Relaxed structures: Ca3SSe2

In Ca3SSe2, every Ca atom was replaced by Mg, Sr or Ba. Each began in the structure of Ca3SSe2, and the atoms and the lattice relaxed within its symmetry.

Ca3SSe2 (P-6m2), relaxed in PBE (VASP):
{"group": "P-6m2", "cell": {"a": 4.102, "c": 21.131}, "sites": [["Ca", "1a", 0, 0, 0], ["Ca", "1b", 0, 0, 0.5], ["Ca", "2h", "1/3", "2/3", 0.1589], ["Ca", "2h", "1/3", "2/3", 0.3304], ["S", "2i", "2/3", "1/3", 0.0818], ["Se", "2g", 0, 0, 0.2447], ["Se", "2i", "2/3", "1/3", 0.4135]]}

Sr3SSe2 (P-6m2), held on the lattice of Ca3SSe2, relaxed in PBE (VASP):
{"group": "P-6m2", "cell": {"a": 4.102, "c": 21.131}, "sites": [["S", "2i", "2/3", "1/3", 0.0811], ["Se", "2g", 0, 0, 0.2447], ["Se", "2i", "2/3", "1/3", 0.4141], ["Sr", "1a", 0, 0, 0], ["Sr", "1b", 0, 0, 0.5], ["Sr", "2h", "1/3", "2/3", 0.1586], ["Sr", "2h", "1/3", "2/3", 0.3307]]}
